Relaxed structures from a DFT study of an ordered monolayer of the alkyne C14H26 (Ge-H* + R-C≡CH → Ge-CH=CHR*, R = dodecyl) on Ge(100)-(2×1), with one H on each dimer atom; 3.13 molecules per nm², 1 per cell

They can include metastable forms, forms that only their symmetry keeps from distorting, and reference structures, such as a clean host or a free molecule. Many lattices were held, and may come from another functional. Learned potentials proposed many of the starting structures, and made any amorphous part.

A slab (14 C, 14 Ge and 32 H atoms), relaxed in rev-vdW-DF2 with the first 8 atoms held:
60
Lattice="5.6567 -5.6567 0 2.8284 2.8284 0 0 0 48" pbc="T T F"
H 4.811 -3.675 1
H 6.503 -1.982 1
H 1.98 -0.848 1.007
H 3.677 0.848 1.007
Ge 5.657 -2.828 1.937
Ge 2.828 0 1.937
Ge 4.243 -1.414 3.352
Ge 1.414 1.414 3.352
Ge 5.635 -5.633 4.796
Ge 5.677 -0.021 4.795
Ge 1.413 -1.414 6.161
Ge 7.068 -1.414 6.321
Ge 2.825 0.003 7.562
Ge 5.648 -2.82 7.814
Ge 1.475 1.329 9.142
Ge 4.163 -1.322 9.151
Ge 3.347 2.28 10.429
Ge 2.32 -2.295 10.471
H 4.963 -2.604 11.822
H 2.943 2.663 11.881
C 2.911 -2.638 12.305
C 4.213 -2.71 12.622
H 4.968 0.097 13.082
H 6.737 -3.416 13.219
H 5.765 -4.797 13.725
C 6.044 -3.766 14.009
C 4.798 -2.874 13.996
H 5.094 -1.872 14.367
H 3.088 1.455 14.563
H 4.035 -3.249 14.703
H 2.17 0.011 15.003
C 6.772 -3.782 15.35
C 2.4 1.044 15.329
H 7.015 -2.743 15.648
H 2.281 -2.146 15.952
H 6.097 -4.172 16.136
H 4.229 -0.803 16.334
C 4.416 0.23 16.687
C 3.103 1.011 16.686
H 3.297 2.049 17.02
H 4.289 -2.927 17.36
H 2.418 0.576 17.439
H 6.251 -1.604 17.684
C 3.586 -3.407 18.069
C 5.089 0.183 18.059
H 2.431 -1.611 18.417
H 6.269 -3.736 18.758
H 4.397 -0.279 18.79
H 5.416 -5.253 19.056
C 5.568 -4.232 19.457
C 4.235 -3.483 19.451
H 4.389 -2.457 19.84
H 2.604 1.077 20.117
H 6.364 -1.142 20.157
H 1.777 -0.448 20.505
C 6.218 -4.322 20.838
C 1.902 0.6 20.822
H 6.358 -3.3 21.236
H 5.525 -4.826 21.537
H 2.378 0.595 21.815

A slab (14 C, 14 Ge and 32 H atoms), relaxed in rev-vdW-DF2 with the first 8 atoms held:
60
Lattice="5.6567 -5.6567 0 2.8284 2.8284 0 0 0 48" pbc="T T F"
H 4.811 -3.675 1
H 6.503 -1.982 1
H 1.98 -0.848 1.007
H 3.677 0.848 1.007
Ge 5.657 -2.828 1.937
Ge 2.828 0 1.937
Ge 4.243 -1.414 3.352
Ge 1.414 1.414 3.352
Ge 5.635 -5.635 4.793
Ge 5.677 -0.021 4.798
Ge 1.414 -1.406 6.162
Ge 7.071 -1.42 6.318
Ge 2.829 0.008 7.564
Ge 5.663 -2.842 7.811
Ge 4.176 -1.337 9.13
Ge 1.48 1.317 9.165
Ge 2.308 -2.294 10.414
Ge 3.337 2.279 10.477
H 2.703 -2.675 11.868
H 6.493 -2.892 12.214
C 0.12 -0.104 12.341
C 7.379 -2.758 12.854
H 0.999 0.043 12.986
H 4.121 -3.074 13.684
H 5.395 -1.065 13.815
C 7.103 -2.323 14.265
C 6.383 -0.966 14.303
H 5.226 -5.089 14.824
H 6.475 -3.076 14.782
H 3.162 -1.183 14.995
H 4.456 0.818 15.282
C 3.377 -3.216 15.705
C 2.647 -1.871 15.694
H 4.372 -3.089 16.176
H 5.655 -1.105 16.343
H 2.248 0.792 16.329
H 0.758 -0.071 16.729
C 2.559 -1.217 17.073
C 1.795 0.107 17.073
H 3.582 -1.05 17.463
H 7.053 -2.864 17.703
H 2.076 -1.917 17.782
H 5.588 -3.759 18.121
C 1.763 0.791 18.44
C 6.626 -3.559 18.452
H 2.799 0.989 18.775
H 6.239 -0.871 19.093
H 1.332 0.097 19.187
H 4.768 -1.766 19.484
C 6.596 -2.877 19.82
C 5.801 -1.571 19.831
H 7.632 -2.679 20.154
H 2.598 -1.697 20.46
H 6.167 -3.574 20.566
H 3.934 0.279 20.911
C 5.755 -0.893 21.202
C 4.99 0.431 21.19
H 3.96 -3.551 21.553
H 5.296 -1.582 21.934
H 2.18 -1.908 22.177
